Relaxed point defects in MgGa2Te4 (I-4)

Each is one defect in a periodic cell, named by the atoms that it adds and removes. Nearby atoms may have rearranged, and its site needn't be the most stable one. Unless it was free, the lattice is the bulk crystal's, which may come from another functional.

Ga in place of one Te atom (Ga17Mg8Te31, charge -4, atomic moments summing to 0.6 μB), relaxed in r2SCAN+rVV10:
56
Lattice="-12.3364 0 0 0 -12.3364 0 -6.1682 -6.1682 11.7415" pbc="T T T"
Ga -3.041 -9.325 0.016
Mg -6.058 -6.155 0.009
Ga -3.04 -3.1 0.022
Ga -9.329 -9.3 0.209
Mg -12.098 -12.416 0.256
Te -7.796 -7.565 1.522
Te -7.825 -1.627 1.504
Ga -10.581 -10.825 1.621
Te -4.56 -10.723 1.621
Te -1.657 -7.737 1.575
Te -10.685 -4.64 1.565
Te -4.422 -4.625 1.648
Te -1.69 -1.564 1.641
Ga -12.124 -9.329 2.787
Ga -6.135 -3.059 2.949
Ga -12.397 -3.162 2.989
Ga -6.454 -9.293 3.054
Te -8.675 -10.96 3.529
Te -10.824 -13.795 4.252
Te -4.841 -13.629 4.319
Te -13.857 -10.836 4.291
Te -4.588 -7.536 4.282
Te -10.895 -7.447 4.333
Te -7.696 -4.737 4.29
Te -13.986 -4.781 4.361
Ga -6.628 -11.795 5.683
Mg -9.303 -9.291 5.66
Mg -3.216 -15.286 5.84
Ga -12.362 -12.312 5.819
Mg -9.216 -15.375 5.924
Mg -15.427 -9.224 5.928
Ga -6.106 -6.158 5.859
Ga -12.361 -6.098 5.967
Te -13.687 -13.912 7.433
Te -10.882 -10.822 7.432
Te -7.569 -7.78 7.36
Te -7.535 -13.846 7.466
Te -4.643 -10.859 7.482
Te -13.731 -7.675 7.545
Te -4.778 -4.603 7.521
Te -10.848 -4.615 7.557
Ga -9.226 -12.406 8.77
Ga -15.315 -12.304 8.801
Ga -9.145 -6.213 8.811
Ga -15.41 -6.132 8.869
Te -16.813 -13.973 10.143
Te -7.714 -10.676 10.119
Te -13.744 -10.637 10.131
Te -16.974 -7.877 10.104
Te -7.593 -16.963 10.242
Te -13.878 -16.796 10.151
Te -10.744 -14.035 10.152
Te -10.736 -7.849 10.151
Mg -12.313 -18.465 11.724
Mg -6.148 -12.406 11.681
Ga -15.417 -9.323 11.658

Ga in place of one Mg atom (Ga17Mg7Te32, charge -1), relaxed in r2SCAN+rVV10:
56
Lattice="-12.3364 0 0 0 -12.3364 0 -6.1682 -6.1682 11.7415" pbc="T T T"
Ga -9.28 -9.193 0.028
Ga -3.174 -3.102 0.052
Ga -12.164 -0.411 0.242
Te -10.712 -4.51 1.538
Te -4.478 -10.783 1.593
Te -10.642 -10.707 1.636
Te -7.833 -7.68 1.609
Te -1.693 -7.682 1.584
Te -4.54 -4.704 1.613
Te -7.867 -1.532 1.552
Te -1.978 -1.58 1.792
Ga -6.185 -9.266 2.924
Ga -12.336 -9.198 2.918
Ga -12.448 -3.055 2.921
Ga -6.195 -3.098 2.884
Te -4.632 -13.756 4.196
Te -10.862 -13.715 4.227
Te -10.756 -7.566 4.227
Te -7.686 -10.96 4.269
Te -13.887 -10.858 4.274
Te -4.665 -7.573 4.277
Te -13.815 -4.807 4.317
Te -7.744 -4.718 4.273
Mg -9.241 -9.27 5.826
Mg -3.077 -3.088 5.801
Mg -9.281 -15.352 5.872
Ga -6.123 -12.384 5.891
Ga -12.363 -12.305 5.854
Mg -15.418 -9.19 5.924
Ga -12.206 -6.165 5.907
Ga -6.195 -6.138 5.861
Te -13.762 -13.867 7.444
Te -7.575 -7.712 7.449
Te -4.77 -4.584 7.436
Te -7.599 -13.886 7.52
Te -10.941 -10.778 7.459
Te -4.78 -10.759 7.484
Te -13.679 -7.664 7.471
Te -10.855 -4.596 7.538
Ga -15.387 -6.117 8.73
Ga -15.421 -12.299 8.783
Ga -9.264 -12.316 8.796
Ga -9.18 -6.16 8.871
Te -16.875 -7.936 9.846
Te -13.924 -16.779 10.147
Te -10.728 -14.053 10.127
Te -16.957 -13.967 10.132
Te -13.844 -10.697 10.137
Te -10.801 -7.832 10.138
Te -7.767 -10.605 10.152
Te -7.566 -17.02 10.326
Ga -15.422 -9.208 11.628
Mg -12.345 -18.468 11.722
Ga -9.166 -15.476 11.72
Mg -12.318 -12.415 11.713
Mg -6.185 -12.294 11.722

Ga in place of one Mg atom (Ga33Mg15Te64, charge +1), relaxed in r2SCAN+rVV10:
112
Lattice="0 -12.3364 -11.7415 -12.3364 0 -11.7415 12.3364 0 -11.7415" pbc="T T T"
Te -1.55 -10.951 -30.936
Mg 3.09 -9.25 -29.325
Te -4.781 -10.799 -27.732
Te 1.393 -10.787 -27.728
Te -1.392 -7.715 -27.745
Ga 3.084 -12.334 -26.419
Te -7.717 -10.666 -25.1
Te -1.553 -10.657 -25.09
Te 4.618 -10.652 -25.094
Te -4.619 -7.841 -25.085
Te 1.555 -7.842 -25.082
Te -1.528 -4.491 -25.11
Mg 6.161 -12.328 -23.487
Ga 3.088 -9.253 -23.481
Ga -3.083 -9.25 -23.486
Mg -6.168 -6.168 -23.465
Mg -0.008 -6.176 -23.478
Ga 9.262 -9.269 -23.428
Ga 3.076 -3.067 -23.429
Te -10.73 -10.864 -21.941
Te -4.491 -10.788 -21.886
Te 1.684 -10.789 -21.878
Te 7.849 -10.808 -21.856
Te -7.899 -7.751 -21.882
Te -1.693 -7.71 -21.87
Te 4.489 -7.71 -21.88
Te -4.441 -4.583 -21.883
Te 1.677 -4.623 -21.866
Te -1.608 -1.469 -21.938
Ga -6.17 -9.253 -20.56
Ga -0.001 -9.251 -20.557
Ga 12.292 -9.274 -20.531
Ga 6.163 -9.249 -20.541
Ga 0.043 -3.061 -20.528
Ga 6.172 -3.085 -20.541
Te -7.698 -10.916 -19.204
Te -1.542 -10.935 -19.238
Te 4.628 -10.938 -19.22
Te -10.803 -7.611 -19.231
Te -4.642 -7.557 -19.242
Te 1.531 -7.563 -19.231
Te 7.702 -7.574 -19.215
Te -7.694 -4.78 -19.243
Te 4.636 -4.762 -19.216
Te -1.532 -4.726 -19.23
Te -4.636 -1.422 -19.205
Te 1.553 -1.386 -19.193
Ga 6.163 -12.329 -17.608
Mg -3.089 -9.244 -17.646
Mg 3.085 -9.238 -17.626
Mg 9.238 -9.25 -17.596
Ga -6.168 -6.168 -17.615
Ga 0.008 -6.158 -17.621
Ga 6.169 -6.167 -17.611
Ga 12.33 -6.178 -17.622
Mg -3.091 -3.086 -17.582
Mg 3.101 -3.085 -17.595
Ga 0.001 0 -17.584
Te -4.737 -10.791 -15.995
Te 1.378 -10.781 -16.025
Te -7.554 -7.701 -15.991
Te -1.42 -7.7 -16.027
Te 4.766 -7.707 -16.008
Te -10.921 -4.632 -16.025
Te -4.787 -4.632 -15.986
Te 1.389 -4.617 -16.001
Te 7.568 -4.627 -16.004
Te -7.601 -1.54 -15.999
Te -1.395 -1.547 -15.99
Te 4.781 -1.533 -15.992
Ga 3.064 -12.296 -14.703
Ga -9.254 -6.168 -14.679
Ga -3.084 -6.166 -14.678
Ga 3.085 -6.162 -14.691
Ga 9.251 -6.172 -14.689
Ga -3.084 -0.001 -14.677
Te 1.531 -7.845 -13.37
Te -4.616 -1.685 -13.353
Te 7.719 -1.671 -13.359
Te -1.48 -10.728 -13.284
Te -4.578 -7.889 -13.345
Te -1.554 -4.495 -13.34
Te 4.621 -4.496 -13.343
Te -7.757 -4.45 -13.344
Te 1.553 -1.68 -13.35
Te -10.856 -1.612 -13.286
Ga 3.063 -9.264 -11.796
Mg -6.168 -6.168 -11.756
Ga 9.274 -3.072 -11.795
Mg 0.006 -6.161 -11.737
Ga -3.086 -3.082 -11.739
Ga 3.084 -3.085 -11.745
Mg -6.161 -0.009 -11.747
Mg 0 0 -11.743
Te -1.682 -7.707 -10.12
Te -4.492 -4.623 -10.141
Te 1.689 -4.622 -10.134
Te -7.853 -1.524 -10.112
Te -1.686 -1.545 -10.133
Te 4.487 -1.544 -10.141
Ga 0.001 -3.084 -8.815
Ga 6.169 -3.082 -8.818
Te -1.531 -4.773 -7.489
Te -4.625 -1.399 -7.478
Te 1.543 -1.4 -7.495
Mg -3.086 -3.097 -5.883
Mg 3.089 -3.091 -5.905
Ga -6.159 -0.005 -5.865
Ga 0 0.001 -5.902
Te -1.38 -1.553 -4.287
Ga -3.064 -0.038 -2.963
Ga 0.001 -0.001 -0.006

Mg in place of one Ga atom (Ga31Mg17Te64, charge -1), relaxed in r2SCAN+rVV10:
112
Lattice="0 -12.3364 -11.7415 -12.3364 0 -11.7415 12.3364 0 -11.7415" pbc="T T T"
Te -1.622 -11.019 -30.923
Mg -3.065 -9.293 -29.35
Te 1.386 -10.8 -27.76
Te -1.39 -7.695 -27.764
Te -4.775 -10.804 -27.723
Ga 3.067 -12.325 -26.441
Te -7.688 -10.657 -25.135
Te -1.548 -10.66 -25.097
Te 4.607 -10.661 -25.091
Te -4.608 -7.844 -25.089
Te 1.551 -7.844 -25.098
Te -1.556 -4.495 -25.086
Mg -12.295 -12.314 -23.479
Mg -6.191 -12.331 -23.473
Mg 6.173 -12.328 -23.486
Ga -9.247 -9.318 -23.49
Ga -3.083 -9.263 -23.486
Ga 3.087 -9.24 -23.487
Mg 0.008 -6.164 -23.486
Te -10.563 -10.873 -21.913
Te -4.489 -10.79 -21.871
Te 1.68 -10.785 -21.887
Te 7.853 -10.766 -21.905
Te -7.856 -7.729 -21.899
Te -1.684 -7.714 -21.882
Te 4.487 -7.708 -21.869
Te -4.491 -4.618 -21.884
Te 1.683 -4.615 -21.877
Te -1.679 -1.538 -21.888
Ga -0.001 -9.251 -20.551
Ga 6.18 -9.253 -20.551
Ga -6.18 -9.247 -20.551
Ga -6.169 -3.082 -20.538
Ga 0.001 -3.072 -20.55
Te -7.706 -10.919 -19.201
Te -1.529 -10.929 -19.209
Te 4.64 -10.932 -19.22
Te -4.637 -7.572 -19.219
Te 1.53 -7.577 -19.209
Te 7.708 -7.582 -19.202
Te -10.71 -7.479 -19.175
Te -7.709 -4.775 -19.242
Te -1.536 -4.761 -19.223
Te 4.64 -4.758 -19.212
Te -4.626 -1.393 -19.242
Te 1.509 -1.403 -19.19
Ga -6.17 -12.331 -17.613
Mg 3.088 -9.259 -17.607
Mg -9.27 -9.208 -17.606
Mg -3.087 -9.245 -17.607
Ga -12.263 -6.157 -17.599
Ga -6.178 -6.165 -17.615
Ga -0.009 -6.166 -17.608
Ga 6.174 -6.169 -17.613
Mg -9.256 -3.105 -17.615
Mg -3.08 -3.062 -17.618
Mg 3.078 -3.077 -17.611
Ga -6.153 0.001 -17.614
Ga -0.072 -0.002 -17.604
Te -4.766 -10.797 -16.002
Te 1.399 -10.792 -15.994
Te -7.562 -7.691 -15.984
Te -1.403 -7.706 -15.999
Te 4.764 -7.7 -16.008
Te -4.776 -4.607 -16.024
Te 1.403 -4.636 -16.003
Te 7.566 -4.628 -15.996
Te -7.562 -1.554 -16.029
Te -1.399 -1.569 -15.958
Te 4.766 -1.532 -16.003
Te -10.941 -4.586 -15.948
Ga -3.076 -12.319 -14.663
Ga -3.103 -6.16 -14.691
Ga 3.077 -6.18 -14.665
Ga 9.266 -6.177 -14.696
Ga -9.245 -6.144 -14.671
Ga -9.234 -0.005 -14.69
Ga -3.092 -0.019 -14.672
Te -4.646 -7.847 -13.394
Te -1.561 -4.485 -13.366
Te 4.618 -4.487 -13.353
Te -10.774 -1.679 -13.363
Te 7.721 -1.679 -13.353
Te -1.558 -10.646 -13.33
Te 1.561 -7.856 -13.335
Te -7.7 -4.482 -13.32
Te -4.634 -1.684 -13.322
Te 1.556 -1.674 -13.349
Ga -3.085 -9.179 -11.747
Mg -6.144 -6.17 -11.733
Mg -0.04 -6.186 -11.743
Mg 6.163 -6.172 -11.744
Ga -9.248 -3.066 -11.735
Ga -3.085 -3.098 -11.736
Ga 3.082 -3.086 -11.742
Ga 9.256 -3.079 -11.741
Mg -0.007 -0.003 -11.746
Te -1.773 -7.618 -10.169
Te 1.677 -4.625 -10.152
Te -4.47 -4.631 -10.108
Te -7.869 -1.53 -10.103
Te -1.685 -1.547 -10.131
Te 4.487 -1.544 -10.139
Mg 0.003 -9.246 -8.804
Ga -6.168 -3.082 -8.827
Ga 0 -3.094 -8.809
Te -4.637 -1.409 -7.471
Te 1.538 -1.41 -7.48
Te -1.51 -4.761 -7.448
Mg -3.08 -3.085 -5.867
Ga 0.013 0 -5.867
Te -1.406 -1.525 -4.263
